Relaxed surfaces of Nb2Se3 (P21/m)

Miller indices refer to the conventional cell with roughly a = 6.6 Å, b = 3.5 Å, c = 9.3 Å, beta = 104.0°. A slab's termination, or an adsorbate's site, needn't be the most stable one. Unless it was free, the lattice is the bulk crystal's, which may come from another functional.

A (10-1) slab (12 Nb and 18 Se atoms), relaxed in r2SCAN:
30
Lattice="3.4718 0 0 0 9.9935 0 0 0 30.3585" pbc="T T F"
Se 0.868 0.639 7.408
Se 2.604 7.409 7.456
Se 2.604 3.702 7.829
Nb 0.868 5.552 8.297
Nb 0.868 8.728 9.092
Nb 2.604 1.292 9.214
Nb 2.604 4.497 10.335
Se 0.868 6.382 10.68
Se 2.604 9.371 10.859
Se 0.868 2.513 10.985
Se 2.604 4.586 13.333
Se 0.868 7.844 13.51
Se 2.604 0.767 13.832
Nb 0.868 2.631 14.105
Nb 0.868 5.857 15.054
Nb 2.604 8.419 15.304
Nb 2.604 1.651 16.253
Se 0.868 3.515 16.527
Se 2.604 6.431 16.849
Se 0.868 9.69 17.025
Se 2.604 1.769 19.373
Se 0.868 4.905 19.5
Se 2.604 7.893 19.678
Nb 0.868 9.778 20.023
Nb 0.868 2.99 21.144
Nb 2.604 5.547 21.266
Nb 2.604 8.723 22.062
Se 0.868 0.58 22.529
Se 0.868 6.866 22.902
Se 2.604 3.643 22.95

A (112) slab (20 Nb and 30 Se atoms), relaxed in r2SCAN:
50
Lattice="7.458 0 0 1.2169 11.5366 0 0 0 26.7551" pbc="T T F"
Se 3.426 5.421 7.139
Se 1.125 8.422 8.132
Se 4.881 8.681 8.444
Se 7.349 0.686 8.491
Nb 3.238 3.331 8.509
Se 3.401 0.688 8.581
Nb 2.675 10.295 8.819
Nb 6.984 10.255 8.918
Nb 4.682 5.941 9.231
Se 5.358 3.567 9.741
Se 1.147 3.842 9.712
Se 6.899 6.595 10.582
Nb 1.648 1.463 10.693
Nb 8.356 8.774 10.718
Se 3.065 6.916 10.914
Nb 3.278 4.246 11.113
Nb 5.265 8.487 11.207
Se 3.06 10.377 11.283
Se 6.686 10.654 11.354
Se 7.037 2.007 12.066
Se 3.615 1.829 12.164
Se 5.244 4.691 13.003
Nb 1.278 11.279 13.099
Nb 6.631 6.819 13.162
Se 1.532 4.967 13.273
Se 1.301 8.489 13.482
Nb 3.66 6.637 13.593
Nb 1.555 2.177 13.656
Se 5.047 8.765 13.752
Se 5.459 0.09 14.591
Se 3.254 11.449 14.689
Se 3.605 2.801 15.401
Se 7.231 3.079 15.472
Nb 5.026 4.969 15.548
Nb 7.013 9.209 15.642
Se 7.226 6.54 15.841
Nb 1.935 4.681 16.038
Nb 7.426 0.456 16.062
Se 3.392 6.861 16.173
Se 1.686 9.614 17.043
Se 4.933 9.889 17.014
Nb 5.609 7.515 17.524
Nb 3.307 3.201 17.837
Nb 7.616 3.16 17.936
Se 5.673 1.231 18.174
Nb 7.053 10.124 18.246
Se 1.725 1.234 18.264
Se 5.41 4.775 18.311
Se 1.708 5.033 18.623
Se 6.865 8.035 19.616

A (11-1) slab (16 Nb and 24 Se atoms), relaxed in r2SCAN:
40
Lattice="7.458 0 0 -3.6314 9.2319 0 0 0 26.6364" pbc="T T F"
Se 1.863 5.866 7.252
Se -2.017 5.77 7.603
Se 1.44 0.015 8.239
Nb 3.435 7.551 8.518
Se 5.25 0.126 8.624
Nb 3.547 4.79 8.959
Nb 0.336 4.947 9.113
Nb -0.182 1.298 9.62
Se 1.897 3.1 9.954
Se 5.771 3.443 10.049
Se 0.013 6.991 10.467
Se 3.995 6.5 10.775
Nb 2.21 8.579 11.07
Nb 1.687 5.266 11.505
Se 3.779 0.821 11.718
Se 0.425 0.593 11.918
Nb -1.191 5.401 12.118
Nb 5.829 2.028 12.565
Se 0.454 3.711 13.124
Se 4.175 4.068 13.146
Se 2.261 7.174 13.49
Se -1.475 7.53 13.513
Nb 0.607 9.213 14.071
Nb 0.169 5.841 14.519
Se 2.184 1.416 14.719
Se 6.288 1.188 14.919
Nb 4.749 5.975 15.131
Nb 4.226 2.663 15.567
Se 2.442 4.742 15.861
Se -1.035 4.251 16.169
Se 0.665 7.798 16.587
Se -2.919 8.141 16.682
Nb 2.791 0.712 17.016
Nb -1.358 6.295 17.523
Nb 2.889 6.451 17.678
Se 4.818 1.884 18.012
Nb 3.001 3.69 18.118
Se 1.17 1.994 18.398
Se 0.995 5.472 19.033
Se 4.574 5.375 19.384

A (013) slab (20 Nb and 30 Se atoms), relaxed in r2SCAN:
50
Lattice="6.6007 0 0 -2.2771 13.7715 0 0 0 25.4818" pbc="T T F"
Se 5.274 7.18 7.267
Se 2.844 11.68 7.25
Se 0.106 2.581 7.391
Nb 5.707 0.244 7.958
Nb -0.377 5.022 8.05
Se 1.922 5.798 8.517
Se -0.453 10.514 8.778
Se 3.751 1.382 8.851
Nb 0.471 7.86 8.889
Nb 1.126 12.643 8.911
Se 2.773 9.005 9.554
Nb 3.475 11.47 9.81
Se -1.572 13.718 9.89
Se 4.738 4.579 9.995
Nb 6.11 2.382 10.187
Nb 0.428 5.554 10.639
Se 1.715 3.256 10.936
Nb 0.986 10.14 11.089
Se -0.636 7.945 11.159
Se 1.685 12.585 11.344
Se 2.741 6.401 11.89
Nb 3.345 8.877 12.081
Se -1.694 11.101 12.13
Se 4.701 1.992 12.237
Nb 3.929 13.708 12.416
Nb 0.395 2.689 13.066
Se 1.899 0.634 13.245
Se -0.583 5.296 13.351
Nb 0.979 7.52 13.401
Se 1.583 9.996 13.592
Se 2.638 3.812 14.137
Se 4.959 8.452 14.323
Nb 3.337 6.257 14.392
Se 2.609 13.141 14.546
Nb 3.896 10.843 14.843
Nb 0.491 0.243 15.295
Se -0.414 11.818 15.487
Se 5.896 2.679 15.592
Nb 0.848 4.927 15.672
Se 1.551 7.392 15.928
Se 2.85 1.243 16.631
Nb 3.197 3.754 16.571
Nb 3.852 8.537 16.593
Se 4.777 5.883 16.704
Se 2.402 10.599 16.965
Nb 4.701 11.375 17.431
Nb 0.894 2.382 17.524
Se 6.494 0.045 18.091
Se 1.48 4.717 18.232
Se -0.95 9.217 18.215

A (011) slab (16 Nb and 24 Se atoms), relaxed in r2SCAN:
40
Lattice="6.6007 0 0 -2.2771 9.6555 0 0 0 27.1401" pbc="T T F"
Se -0.437 4.296 7.343
Se 5.157 0.771 7.617
Se 2.214 6.911 7.963
Nb 4.032 5.279 8.376
Se 2.718 3.214 8.743
Nb 0.37 2.002 8.766
Nb 3.856 8.793 9.243
Se 1.848 0.064 9.394
Nb 1.018 5.004 9.613
Se -1.409 6.587 10.125
Se -0.649 3.185 10.717
Nb 3.419 4.46 10.982
Se 2.453 9.346 11.199
Nb 0.42 0.819 11.476
Se 1.682 6.176 11.774
Se 2.716 2.218 12.101
Nb 3.915 7.605 12.438
Se -0.418 8.642 12.707
Nb 0.95 3.94 12.757
Se 4.886 5.214 13.265
Se 6.038 1.944 13.875
Nb 3.373 3.219 14.383
Se 2.465 8.172 14.433
Nb -1.869 9.21 14.702
Se 1.607 4.941 15.039
Se 2.641 0.983 15.366
Nb 3.904 6.34 15.664
Se -0.406 7.468 15.941
Nb 0.904 2.699 16.158
Se 4.972 3.974 16.423
Se 5.733 0.572 17.015
Nb 3.306 2.155 17.527
Se 2.476 7.095 17.746
Nb -1.809 8.022 17.897
Se 1.605 3.945 18.397
Nb 3.953 5.157 18.374
Nb 0.292 1.88 18.765
Se 2.11 0.248 19.177
Se -0.833 6.388 19.523
Se 4.761 2.863 19.797

A (113) slab (24 Nb and 36 Se atoms), relaxed in r2SCAN with the first 23 atoms held:
60
Lattice="7.458 0 0 2.833 13.668 0 0 0 27.5685" pbc="T T F"
Nb 6.927 11.305 11.565
Se 4.54 13.172 11.79
Nb 1.62 2.25 11.878
Se 8.229 13.451 12.077
Se 6.91 7.149 12.762
Nb 3.229 4.682 12.96
Se 3.142 7.428 13.048
Nb 8.212 9.295 13.273
Se 3.62 2.183 13.397
Se 7.07 2.438 13.466
Nb 5.311 8.994 13.591
Se 2.924 10.862 13.816
Nb 2.837 13.607 13.903
Se 6.613 11.14 14.102
Se 5.294 4.838 14.787
Nb 1.612 2.371 14.986
Se 1.526 5.117 15.073
Nb 6.596 6.984 15.299
Se 4.837 13.54 15.423
Se 5.454 0.128 15.492
Nb 3.695 6.684 15.616
Se 8.766 8.551 15.841
Nb 8.679 11.297 15.929
Se 4.929 9.391 7.069
Nb 4.962 7.147 7.999
Se 2.653 11.783 8.528
Se 6.448 12.06 8.928
Se 2.837 6.713 9.203
Nb 6.279 9.228 9.193
Se 7 6.775 9.267
Nb 4.124 13.624 9.427
Se 3.331 1.803 9.638
Se 7.248 1.944 9.6
Nb 8.592 13.533 9.609
Nb 3.094 4.296 10.198
Se 8.531 9.49 10.67
Nb 4.915 7.177 10.791
Se 4.668 9.808 11.059
Nb 9.863 11.662 11.135
Se 5.244 4.556 11.342
Se 1.089 4.717 11.548
Se 5.011 8.817 16.177
Se 3.613 2.67 16.782
Se 7.228 2.845 16.873
Nb 7.434 0.14 17.005
Nb 5.052 4.836 17.331
Se 3.334 11.31 17.43
Se 6.576 11.608 17.484
Nb 1.852 4.351 17.712
Nb 7.222 9.191 17.66
Se 7.095 6.362 17.883
Se 3.338 6.503 18.163
Nb 8.718 11.605 18.714
Se 5.636 0.492 19.158
Nb 3.294 2.543 19.227
Se 1.687 0.544 19.33
Nb 7.527 2.486 19.295
Se 8.569 9.308 19.735
Se 5.367 3.894 19.972
Se 1.659 4.184 20.309
